Relaxed point defects in BiSbO4 (P-1)

Each is one defect in a periodic cell, named by the atoms that it adds and removes. Nearby atoms may have rearranged, and its site needn't be the most stable one. Unless it was free, the lattice is the bulk crystal's, which may come from another functional.

Sb in place of one O atom (Bi12O47Sb13, charge -3), loosely relaxed in r2SCAN:
72
Lattice="-1.8875 5.4828 7.5721 6.0497 -0.0866 7.558 8.9429 5.6304 -7.5758" pbc="T T T"
O 7.763 6.313 -4.631
O 5.058 2.848 -2.371
Sb 6.644 4.059 -2.193
O 8.308 5.042 -2.107
O 7.153 7.642 -1.98
Sb 8.882 6.866 -1.556
O 10.536 5.794 -1.323
O 2.696 3.065 -0.998
O 9.84 8.49 -1.005
O 6.118 4.651 -0.362
Sb 0.08 0.113 0.126
O 8.485 6.456 0.345
Bi 9.762 4.389 0.695
Bi 9.637 9.771 0.866
O 4.73 2.619 1.056
O 11.705 5.249 1.196
O 4.405 8.122 1.152
O 4.082 5.256 1.38
Sb 5.769 4.195 1.53
O 7.501 3.234 1.564
O 7.231 8.571 1.682
Sb 5.497 9.691 1.693
O 6.436 5.894 2.247
Sb 8.075 6.973 2.278
Sb 0.571 1.545 2.398
O 2.315 2.775 2.407
O 9.666 8.207 2.421
O 2.084 0.158 2.735
O 9.313 5.555 2.699
O 1.711 5.756 2.762
Bi 4.078 1.494 2.919
Bi 11.67 6.891 2.891
Bi 3.778 6.991 2.955
O 5.363 3.59 3.38
O 5.068 9.011 3.505
O 8.063 2.05 4.121
O 7.784 7.473 4.19
O 0.67 1.95 4.297
Bi 9.045 9.568 4.555
Bi 1.501 4.095 4.694
Bi 9.365 4.183 4.685
O 11.404 5.339 4.782
O 11.1 10.825 4.763
O 3.79 5.484 4.851
O 10.785 8.151 4.852
O 3.407 2.907 5.129
Sb 12.424 9.391 5.079
Sb 5.066 4.101 5.265
O 6.701 5.192 5.334
Sb 7.695 1.45 5.933
O 5.86 2.486 5.912
Sb 7.373 6.911 6.039
O 5.637 7.868 6.025
O 1.45 5.806 6.279
O 9.044 5.833 6.273
O 8.547 8.414 6.517
Bi 3.563 1.236 6.68
Bi 3.39 6.705 6.825
Bi 11.001 6.97 6.773
O 11.796 9.297 6.904
O 4.689 4.685 7.18
O 6.999 6.506 7.944
Bi 8.163 4.299 8.397
O 3.315 2.595 8.452
O 2.636 5.297 8.866
Sb 4.283 4.199 9.046
O 6.018 3.4 9.382
O 4.879 5.965 9.775
Sb 6.477 7.066 9.795
O 8.061 8.27 9.976
O 3.672 3.426 10.76
O 5.124 4.77 12.7

Sb in place of one O atom (Bi12O47Sb13, charge +2, atomic moments summing to 0.8 μB), loosely relaxed in r2SCAN:
72
Lattice="-1.8875 5.4828 7.5721 6.0497 -0.0866 7.558 8.9429 5.6304 -7.5758" pbc="T T T"
O 8.094 5.959 -5.314
O 9.339 7.564 -3.325
O 5.057 2.838 -2.422
Sb 6.649 4.103 -2.222
O 8.289 5.157 -2.167
O 7.115 7.808 -1.582
Sb 8.895 6.922 -1.491
O 10.61 5.865 -1.253
O 9.872 8.532 -0.953
Bi 12.607 6.725 -0.732
O 6.195 4.646 -0.333
O 1.144 0.949 0.319
O 8.564 6.481 0.407
Bi 9.82 4.388 0.779
O 12.124 8.099 1.042
O 4.682 2.726 1.122
O 4.588 8.105 1.079
O 11.834 5.236 1.269
O 4.272 5.266 1.521
Sb 5.564 9.714 1.542
O 7.637 3.171 1.616
Sb 5.982 4.189 1.587
O 7.33 8.814 1.657
Sb 2.935 3.839 1.956
Sb 0.707 1.47 2.305
O 6.59 5.923 2.278
Sb 8.137 7.084 2.267
O 9.719 8.313 2.448
O 1.786 5.596 2.725
O 2.198 0.234 2.778
O 9.466 5.71 2.75
Bi 11.508 6.974 2.93
Bi 3.935 7.12 3.005
Bi 4.384 1.183 3.067
O 5.517 3.518 3.428
O 5.061 9.162 3.416
O 8.086 1.834 4.126
O 7.767 7.586 4.157
Bi 9.317 3.988 4.552
Bi 8.989 9.604 4.673
Bi 1.519 4.026 4.804
O 11.33 5.337 4.871
O 3.648 5.39 4.863
O 3.417 2.721 5.18
Sb 4.948 3.987 5.235
O 10.778 8.304 5.184
O 6.484 5.256 5.265
Sb 12.428 9.451 5.345
O 5.905 2.329 5.939
O 5.535 7.864 5.928
Sb 7.605 1.232 5.965
Sb 7.273 6.958 5.964
O 8.841 5.729 6.214
O 1.358 5.756 6.328
O 8.661 2.812 6.423
O 8.37 8.453 6.543
Bi 10.86 6.63 6.767
Bi 3.333 6.682 6.765
O 4.51 4.517 7.185
O 11.999 10.068 7.196
Bi 7.185 4.167 7.473
O 6.837 6.466 7.88
Bi 0.487 4.322 8.408
O 2.531 5.163 8.947
Sb 4.16 4.067 9.135
O 5.917 3.197 9.235
O 4.826 5.868 9.784
Sb 6.532 6.904 9.802
O 8.121 8.159 9.98
O 3.752 3.435 10.989
O 2.236 5.266 12.415
O 5.101 4.948 12.886

Sb in place of one O atom (Bi12O47Sb13, charge +4, atomic moments summing to 0.8 μB), loosely relaxed in r2SCAN:
72
Lattice="-1.8875 5.4828 7.5721 6.0497 -0.0866 7.558 8.9429 5.6304 -7.5758" pbc="T T T"
O 8.128 5.953 -5.299
O 9.236 7.562 -3.336
O 5.038 2.823 -2.523
Sb 6.624 4.061 -2.295
O 8.25 5.106 -2.246
O 7.07 7.809 -1.595
Sb 8.829 6.841 -1.516
O 10.553 5.838 -1.328
O 2.674 2.94 -1.028
O 9.753 8.493 -0.945
Bi 12.546 6.731 -0.835
Bi 4.957 6.768 -0.843
O 6.164 4.568 -0.416
O 1.101 0.906 0.339
O 8.48 6.381 0.361
Bi 9.829 4.385 0.774
Bi 9.425 9.934 0.893
O 4.96 2.465 1.07
O 11.834 5.299 1.235
Sb 5.938 4.122 1.465
O 4.086 5.013 1.454
Sb 5.573 9.771 1.472
O 7.291 8.773 1.598
O 7.65 3.246 1.715
O 6.44 5.911 2.153
Sb 8.064 7.022 2.221
Sb 0.716 1.512 2.252
O 9.677 8.239 2.382
O 1.805 5.652 2.63
O 2.243 0.295 2.734
O 9.398 5.66 2.711
Bi 11.517 6.971 2.865
Bi 3.961 7.262 2.892
Bi 4.473 1.066 2.974
Sb 3.252 4.063 3.07
O 5.056 9.161 3.34
O 5.31 3.617 3.386
O 7.697 7.475 4.119
O 8.076 1.881 4.194
Bi 9.301 4.026 4.519
O 3.823 5.307 4.593
Bi 8.903 9.579 4.63
O 11.329 5.335 4.823
O 11.117 10.859 4.778
Bi 0.933 4.049 4.874
O 3.449 2.83 5.144
O 10.725 8.289 5.168
Sb 12.357 9.445 5.307
Sb 5.067 3.956 5.433
O 6.701 5.03 5.572
O 5.468 7.768 5.847
O 5.881 2.25 5.953
Sb 7.243 6.949 5.965
Sb 7.608 1.324 6.064
O 1.29 5.742 6.333
O 8.913 5.839 6.315
O 8.244 8.515 6.458
Bi 3.27 6.752 6.759
O 11.971 10.123 7.138
O 4.559 4.62 7.206
Bi 7.916 4.476 7.86
O 6.838 6.522 7.912
O 10.546 8.131 8.525
O 3.323 2.441 8.595
O 2.592 5.078 8.944
Sb 4.279 4.041 9.106
O 6.079 3.289 9.189
O 4.878 5.832 9.872
Sb 6.508 6.968 9.854
O 8.091 8.23 10.044
O 3.823 3.424 10.982
O 5.046 4.984 12.915

Sb in place of one O atom (Bi12O47Sb13, charge +6, atomic moments summing to 0.8 μB), loosely relaxed in r2SCAN:
72
Lattice="-1.8875 5.4828 7.5721 6.0497 -0.0866 7.558 8.9429 5.6304 -7.5758" pbc="T T T"
O 7.916 6.008 -5.488
O 9.511 7.408 -3.405
O 5.025 2.867 -2.376
Sb 6.644 4.095 -2.246
O 8.278 5.212 -2.177
O 7.019 7.83 -1.791
Sb 8.731 7.003 -1.465
O 10.655 6.167 -1.339
O 9.61 8.707 -1.052
Bi 4.901 6.724 -0.773
O 6.208 4.708 -0.382
Bi 12.864 6.576 -0.288
O 0.882 0.913 0.226
O 8.482 6.496 0.375
Bi 9.744 4.353 0.816
O 12.109 8.129 1.046
O 4.844 2.64 1.056
O 4.487 8.054 1.078
O 11.811 5.198 1.209
O 4.185 5.337 1.245
Sb 5.859 4.268 1.511
O 7.585 3.249 1.595
Sb 5.509 9.59 1.564
O 7.318 8.832 1.683
Sb 0.496 1.532 2.045
O 6.453 5.995 2.235
Sb 8.068 7.054 2.223
O 9.647 8.312 2.447
O 2.339 0.97 2.541
O 9.418 5.699 2.677
Bi 5.023 1.4 2.815
O 1.795 5.753 2.774
Bi 3.913 6.993 2.962
Bi 11.437 6.975 3.026
O 5.35 3.654 3.365
O 5.118 9.089 3.436
O 7.969 1.968 4.106
O 7.781 7.41 4.183
Sb 2.471 1.152 4.525
Bi 9.269 4.038 4.616
Bi 8.82 9.249 4.606
Bi 1.408 4.434 4.672
O 11.34 5.351 4.814
O 3.585 5.331 4.886
O 10.74 8.319 5.036
O 3.224 2.824 5.073
Sb 4.989 4.015 5.284
O 6.567 5.15 5.302
Sb 12.368 9.529 5.253
O 5.704 2.255 5.785
Sb 7.477 1.401 5.959
Sb 7.216 6.821 6.049
O 5.522 7.826 5.979
O 1.241 5.898 6.288
O 8.897 5.693 6.356
O 8.475 2.963 6.486
O 8.319 8.377 6.505
Bi 3.373 6.732 6.743
O 4.602 4.498 7.171
O 11.936 9.93 7.167
O 6.976 6.363 7.964
Bi 8.275 4.438 8.205
Bi 0.591 4.292 8.341
O 2.622 5.2 8.895
Sb 4.225 4.07 9.056
O 6.049 3.274 9.241
O 4.969 5.868 9.695
Sb 6.572 7.049 9.809
O 8.136 8.267 9.986
O 3.798 3.486 10.934
O 2.096 5.374 12.406
O 4.965 5.133 12.782

Sb in place of one O atom (Bi12O47Sb13, charge -2, atomic moments summing to 0.9 μB), loosely relaxed in r2SCAN:
72
Lattice="-1.8875 5.4828 7.5721 6.0497 -0.0866 7.558 8.9429 5.6304 -7.5758" pbc="T T T"
O 7.806 6.073 -4.713
O 5.042 2.857 -2.347
Sb 6.638 4.064 -2.192
O 8.298 5.059 -2.082
O 7.141 7.662 -1.985
Sb 8.865 6.881 -1.531
O 10.521 5.81 -1.293
O 9.854 8.5 -1.019
O 6.121 4.682 -0.365
Sb 0.113 0.223 0.132
O 8.454 6.51 0.369
Bi 9.763 4.389 0.719
Bi 9.627 9.778 0.872
O 4.74 2.628 1.031
O 11.758 5.222 1.231
O 4.462 8.122 1.167
O 4.096 5.275 1.365
O 7.52 3.245 1.544
Sb 5.78 4.208 1.518
Sb 5.506 9.713 1.723
O 7.261 8.682 1.752
O 6.444 5.917 2.249
Sb 8.068 7.005 2.294
Sb 0.64 1.534 2.408
O 2.339 2.77 2.44
O 9.685 8.207 2.436
O 2.124 0.161 2.747
O 9.345 5.601 2.71
O 1.707 5.746 2.75
Bi 4.137 1.489 2.913
Bi 11.649 6.896 2.915
Bi 3.79 6.993 2.948
O 5.364 3.599 3.36
O 5.064 8.995 3.511
O 8.05 2.043 4.085
O 7.781 7.494 4.201
O 0.588 1.947 4.288
Bi 9.026 9.577 4.586
Bi 1.533 4.092 4.661
Bi 9.343 4.173 4.691
O 11.392 5.342 4.788
O 3.762 5.45 4.848
O 11.092 10.839 4.783
O 10.777 8.172 4.876
O 3.418 2.883 5.109
Sb 12.413 9.414 5.106
Sb 5.071 4.086 5.253
O 6.691 5.192 5.316
O 5.868 2.436 5.834
Sb 7.664 1.401 5.862
Sb 7.354 6.906 6.04
O 5.612 7.859 6.031
O 1.409 5.833 6.227
O 9.033 5.828 6.269
O 8.664 2.938 6.541
O 8.507 8.42 6.54
Bi 3.545 1.247 6.673
Bi 3.381 6.699 6.812
Bi 10.998 6.938 6.777
O 11.819 9.339 6.949
O 4.685 4.63 7.167
O 6.981 6.464 7.932
Bi 8.171 4.289 8.4
O 3.317 2.561 8.494
O 2.632 5.262 8.846
Sb 4.293 4.177 9.049
O 6.034 3.393 9.386
O 4.861 5.967 9.747
Sb 6.474 7.053 9.769
O 8.064 8.257 9.946
O 3.703 3.42 10.789
O 5.111 4.837 12.695

Sb in place of one Bi atom (Bi11O48Sb13, charge +2), loosely relaxed in r2SCAN:
72
Lattice="-1.8875 5.4828 7.5721 6.0497 -0.0866 7.558 8.9429 5.6304 -7.5758" pbc="T T T"
O 8.047 6.014 -5.272
O 5.058 2.814 -2.387
Sb 6.665 4.022 -2.251
O 8.248 5.177 -2.248
O 7.164 7.89 -1.644
Sb 8.897 6.927 -1.547
O 10.564 5.83 -1.338
O 9.913 8.504 -0.973
Bi 12.59 6.722 -0.881
Bi 4.988 6.789 -0.86
O 6.182 4.596 -0.378
O 0.994 0.948 0.391
O 8.503 6.437 0.356
Bi 9.762 4.347 0.787
O 4.805 2.52 0.998
O 4.51 8.149 1.023
O 3.88 5.108 1.222
O 11.763 5.235 1.338
Sb 5.779 4.108 1.49
Sb 5.523 9.748 1.533
O 7.561 3.134 1.583
O 7.265 8.78 1.602
O 6.315 5.936 2.092
Sb 8.012 7.018 2.222
Sb 0.696 1.543 2.26
O 2.33 2.82 2.264
O 9.665 8.208 2.338
O 2.053 0.214 2.723
O 1.607 5.464 2.674
O 9.247 5.575 2.752
Bi 4.165 1.389 2.88
Bi 3.949 7.038 2.869
Bi 11.565 7.028 2.868
O 5.345 3.529 3.342
O 5.075 9.037 3.393
O 7.675 7.51 4.113
O 0.445 2.026 4.171
O 8.138 1.924 4.267
Bi 9.324 4.168 4.644
Bi 8.956 9.545 4.664
Bi 1.585 4.082 4.811
O 11.402 5.318 4.799
O 3.7 5.365 4.825
O 3.409 2.765 5.114
O 10.828 8.33 5.132
O 6.634 5.116 5.207
Sb 5.027 3.986 5.257
Sb 12.451 9.557 5.29
O 5.8 2.24 5.843
O 9.061 5.883 6.049
Sb 7.317 6.803 5.969
O 5.583 7.777 6.017
Sb 7.547 1.393 6.118
O 1.312 5.988 6.405
O 8.271 8.418 6.516
Bi 3.428 6.673 6.763
O 8.28 3.226 6.868
O 4.603 4.522 7.162
O 11.906 10.087 7.174
O 7.104 6.055 7.913
Bi 0.473 4.29 8.408
O 3.389 2.434 8.62
Sb 8.079 4.276 8.579
O 2.531 5.087 8.928
O 6.11 3.296 9.095
Sb 4.247 4.105 9.075
O 4.826 5.9 9.752
Sb 6.457 6.944 9.895
O 8.086 8.064 9.927
O 3.894 3.445 10.954
O 2.191 5.284 12.352
O 5.104 5.059 12.994

One interstitial F atom (Bi12FO48Sb12, charge -1), loosely relaxed in r2SCAN:
73
Lattice="-1.8875 5.4828 7.5721 6.0497 -0.0866 7.558 8.9429 5.6304 -7.5758" pbc="T T T"
O 8.063 5.875 -5.253
O 9.307 7.599 -3.45
O 5.016 2.874 -2.345
Sb 6.643 4.088 -2.273
O 8.261 5.204 -2.206
Sb 8.886 6.982 -1.571
O 7.118 7.884 -1.645
O 10.609 5.976 -1.377
Bi 4.921 6.746 -0.784
Bi 12.604 6.775 -0.796
O 6.24 4.636 -0.377
O 1.184 0.775 0.357
O 8.587 6.572 0.365
Bi 9.727 4.346 0.843
O 4.745 2.629 1.024
O 4.454 8.153 1.018
O 11.858 8.262 0.978
O 4.125 5.283 1.222
O 11.767 5.254 1.275
Sb 5.792 4.188 1.514
Sb 5.501 9.708 1.529
O 7.255 8.777 1.58
O 7.566 3.281 1.696
Sb 0.674 1.422 2.215
O 6.456 5.954 2.16
Sb 8.046 7.088 2.243
O 2.122 2.821 2.353
O 9.634 8.305 2.513
O 2.061 0.143 2.716
O 9.367 5.713 2.735
O 1.966 5.844 2.707
Bi 4.068 1.574 2.941
Bi 3.862 6.978 2.906
Bi 11.43 6.971 2.908
O 5.22 3.698 3.372
O 5.04 9.119 3.395
O 7.692 7.534 4.153
O 8.318 1.832 4.278
Bi 1.549 4.098 4.623
Bi 9.248 3.981 4.696
Bi 8.972 9.633 4.655
O 11.364 5.369 4.824
O 3.721 5.42 4.883
O 10.779 8.328 5.148
O 3.388 2.812 5.179
Sb 5.024 4.015 5.311
Sb 12.402 9.538 5.295
O 6.629 5.143 5.395
O 5.848 2.235 5.783
O 5.535 7.846 5.91
Sb 7.286 6.929 6.014
Sb 7.594 1.287 6.069
O 8.953 5.854 6.249
O 1.372 5.789 6.347
O 0.851 3.009 6.453
O 8.289 8.529 6.5
O 8.514 2.923 6.588
Bi 3.376 6.679 6.79
O 4.571 4.504 7.189
O 11.914 10.089 7.175
O 6.903 6.609 7.944
Bi 0.771 4.269 8.415
Bi 8.02 4.417 8.393
O 5.64 2.604 8.787
O 2.759 5.291 8.997
Sb 4.267 3.98 9.099
O 5.831 5.004 9.688
Sb 6.439 6.96 9.892
O 8.059 8.278 10.035
F 4.459 6.814 10.401
O 3.788 3.41 10.963
O 2.168 5.313 12.399
O 5.072 5.035 12.883
